Relaxed surfaces of HfW12Nb2Os2Ta2 (R-3m)

Miller indices refer to the conventional cell with roughly a = 4.5 Å, c = 52.7 Å. A slab's termination, or an adsorbate's site, needn't be the most stable one. Unless it was free, the lattice is the bulk crystal's, which may come from another functional.

A (0001) slab (1 Hf, 2 Nb, 2 Os, 2 Ta and 12 W atoms), relaxed in r2SCAN with the first 9 atoms held:
19
Lattice="4.5052 0 0 -2.2526 3.9017 0 0 0 31.6608" pbc="T T F"
W 2.253 1.301 12.227
W 0 0 13.096
W 0 2.601 14.057
W 2.253 1.301 14.93
W 0 0 15.867
W 0 2.601 16.747
W 2.253 1.301 17.684
W 0 0 18.557
W 0 2.601 19.518
Hf 0 0 7.573
Os 0 2.601 8.577
Ta 2.253 1.301 9.302
W 0 0 10.373
Nb 0 2.601 11.248
W 2.253 1.301 20.425
Nb 0 0 21.372
W 0 2.601 22.315
Ta 2.253 1.301 23.241
Os 0 0 23.834

A (1 0 -1 19) slab (5 Hf, 10 Nb, 10 Os, 10 Ta and 60 W atoms), relaxed in r2SCAN:
95
Lattice="4.5052 0 0 -2.2526 30.3459 0 0 0 24.2081" pbc="T T F"
Hf 2.253 4.933 7.297
Ta 2.253 1.719 7.518
Ta 2.253 8.13 7.543
Nb 2.253 11.403 7.54
Nb 0 28.807 7.509
W 0 0.008 7.642
Os 0 6.61 7.633
W 0 9.861 7.552
W 0 13.084 7.614
Os 0 3.215 7.658
W 2.253 14.6 7.709
W 0 16.214 7.672
W 2.253 17.734 7.747
W 0 19.319 7.733
W 0 25.596 7.728
W 2.253 27.116 7.709
W 2.253 20.858 7.775
W 0 22.447 7.753
W 2.253 23.993 7.76
Ta 0 4.908 9.682
W 2.253 0.043 9.813
Nb 0 1.676 9.765
W 2.253 3.26 9.793
Os 2.253 6.485 9.766
Hf 0 8.12 9.771
Os 2.253 9.735 9.766
Ta 0 11.325 9.8
W 2.253 12.96 9.814
W 2.253 28.812 9.794
Nb 0 14.534 9.897
W 2.253 16.16 9.87
W 0 17.723 9.92
W 2.253 19.322 9.904
W 0 20.894 9.935
W 2.253 22.472 9.917
W 0 24.05 9.918
W 2.253 25.63 9.88
W 0 27.212 9.856
W 2.253 1.679 12.023
Nb 2.253 4.876 12
Ta 2.253 8.08 12.037
W 0 28.842 12.047
W 0 0.061 12.063
W 0 3.241 12.055
W 0 6.442 12.071
Os 0 9.673 12.082
Hf 2.253 11.283 12.104
Os 0 12.894 12.126
W 0 16.125 12.137
W 0 22.506 12.146
W 0 25.672 12.113
W 2.253 27.241 12.095
Ta 2.253 14.487 12.171
Nb 2.253 17.691 12.209
W 0 19.325 12.153
W 2.253 20.887 12.185
W 2.253 24.071 12.161
W 2.253 0.094 14.291
W 0 1.673 14.273
W 2.253 3.245 14.305
W 0 4.844 14.288
W 2.253 6.407 14.338
Nb 0 8.032 14.311
W 0 27.283 14.328
W 2.253 28.863 14.29
W 2.253 9.607 14.394
Ta 0 11.242 14.409
Os 2.253 12.832 14.442
Hf 0 14.447 14.437
Os 2.253 16.081 14.442
W 2.253 19.307 14.415
Nb 0 20.891 14.443
W 2.253 22.524 14.395
W 0 24.101 14.414
W 2.253 25.701 14.352
Ta 0 17.659 14.526
W 2.253 1.709 16.433
W 0 28.92 16.448
W 0 0.119 16.455
W 0 3.248 16.475
W 2.253 4.833 16.461
W 0 6.353 16.536
W 2.253 7.967 16.499
Os 0 19.352 16.55
W 0 25.796 16.499
W 2.253 27.317 16.48
W 0 9.483 16.594
Os 0 15.957 16.575
W 0 22.558 16.566
Nb 2.253 11.164 16.668
W 0 12.706 16.656
Ta 2.253 14.437 16.665
Ta 2.253 20.848 16.69
Nb 2.253 24.106 16.699
Hf 2.253 17.634 16.911

A (11-20) slab (5 Hf, 10 Nb, 10 Os, 10 Ta and 60 W atoms), relaxed in r2SCAN:
95
Lattice="7.8033 0 0 2.6011 17.6144 0 0 0 24.0105" pbc="T T F"
Hf 0 0 7.353
Ta 5.191 1.842 7.531
W 7.764 2.944 7.544
Nb 2.608 3.711 7.464
Nb 7.796 13.903 7.464
W 2.64 14.671 7.544
Ta 5.213 15.772 7.531
W 5.201 4.742 7.563
W 7.803 5.606 7.604
W 2.591 6.566 7.59
W 5.196 7.43 7.601
W 7.797 8.368 7.601
W 2.608 9.247 7.601
W 5.208 10.184 7.601
W 7.814 11.049 7.59
W 2.601 12.009 7.604
W 5.204 12.873 7.563
Os 2.619 0.98 7.651
Os 7.785 16.635 7.651
Os 6.525 0.954 9.723
Ta 1.293 1.853 9.706
W 3.912 2.86 9.739
Nb 6.502 3.729 9.745
W 1.305 4.71 9.744
W 3.887 5.583 9.748
W 6.517 12.032 9.748
W 9.1 12.905 9.744
Nb 3.902 13.886 9.745
W 6.493 14.755 9.739
Ta 9.111 15.761 9.706
Os 3.879 16.661 9.723
Hf 3.902 0 9.764
W 6.501 6.546 9.761
W 1.294 7.432 9.767
W 3.904 8.358 9.764
W 6.5 9.257 9.764
W 9.11 10.182 9.767
W 3.904 11.069 9.761
Hf 0 0 12.005
Os 2.597 0.955 12.005
Ta 5.217 1.872 12.005
W 7.808 2.855 12.005
Nb 2.601 3.717 12.005
W 5.203 4.717 12.005
W 7.806 5.589 12.005
W 2.601 6.545 12.005
W 5.202 7.425 12.005
W 7.801 8.36 12.005
W 2.603 9.254 12.005
W 5.202 10.189 12.005
W 7.804 11.069 12.005
W 2.599 12.026 12.005
W 5.202 12.898 12.005
Nb 7.803 13.897 12.005
W 2.597 14.759 12.005
Ta 5.188 15.742 12.005
Os 7.808 16.66 12.005
Hf 3.902 0 14.247
W 6.501 6.546 14.249
W 1.294 7.432 14.244
W 3.904 8.358 14.247
W 6.5 9.257 14.247
W 9.11 10.182 14.244
W 3.904 11.069 14.249
Os 6.525 0.954 14.287
Ta 1.293 1.853 14.304
W 3.912 2.86 14.271
Nb 6.502 3.729 14.265
W 1.305 4.71 14.266
W 3.887 5.583 14.263
W 6.517 12.032 14.263
W 9.1 12.905 14.266
Nb 3.902 13.886 14.265
W 6.493 14.755 14.271
Ta 9.111 15.761 14.304
Os 3.879 16.661 14.287
Os 2.619 0.98 16.359
W 5.201 4.742 16.447
W 7.803 5.606 16.406
W 2.591 6.566 16.42
W 5.196 7.43 16.409
W 7.797 8.368 16.41
W 2.608 9.247 16.41
W 5.208 10.184 16.409
W 7.814 11.049 16.42
W 2.601 12.009 16.406
W 5.204 12.873 16.447
Os 7.785 16.635 16.359
Ta 5.191 1.842 16.48
W 7.764 2.944 16.466
Nb 2.608 3.711 16.547
Nb 7.796 13.903 16.547
W 2.64 14.671 16.466
Ta 5.213 15.772 16.48
Hf 0 0 16.658

A (10-11) slab (3 Hf, 6 Nb, 6 Os, 6 Ta and 36 W atoms), relaxed in r2SCAN with the first 21 atoms held:
57
Lattice="4.5052 0 0 -2.2526 17.6624 0 0 0 26.4628" pbc="T T F"
W 2.253 3.137 11.181
Hf 2.253 0.287 11.391
W 0 15.1 11.601
W 0 12.369 11.803
W 0 9.605 12.007
W 0 6.922 12.205
Nb 0 4.11 12.413
Os 0 1.334 12.618
Ta 2.253 16.18 12.826
W 2.253 13.331 13.036
W 2.253 10.635 13.235
W 2.253 7.889 13.438
W 2.253 5.193 13.637
Ta 2.253 2.344 13.847
Os 0 17.19 14.055
Nb 0 14.414 14.26
W 0 11.602 14.468
W 0 8.919 14.666
W 0 6.155 14.87
W 0 3.424 15.072
Hf 0 0.575 15.282
Hf 2.253 17.613 7.614
W 2.253 14.664 7.85
W 2.253 11.994 8.111
W 2.253 9.263 8.321
W 2.253 6.581 8.509
Nb 2.253 3.722 8.592
Os 2.253 0.984 8.843
Ta 0 15.862 8.904
W 0 13.019 9.135
W 0 10.314 9.365
W 0 7.586 9.55
W 0 4.886 9.738
Ta 0 2.071 9.871
Os 2.253 16.894 10.166
Nb 2.253 14.14 10.365
W 2.253 11.342 10.584
W 2.253 8.636 10.788
W 2.253 5.866 10.962
W 2.253 15.359 15.509
W 2.253 12.654 15.705
W 2.253 9.891 15.886
W 2.253 7.196 16.082
Nb 2.253 4.404 16.294
Os 2.253 1.677 16.541
Ta 0 16.5 16.789
W 0 13.634 16.931
W 0 10.939 17.117
W 0 8.216 17.322
W 0 5.501 17.531
Ta 0 2.638 17.675
Os 2.253 17.398 17.724
Nb 2.253 14.764 18.08
W 2.253 11.958 18.165
W 2.253 9.277 18.355
W 2.253 6.532 18.542
W 2.253 3.933 18.763
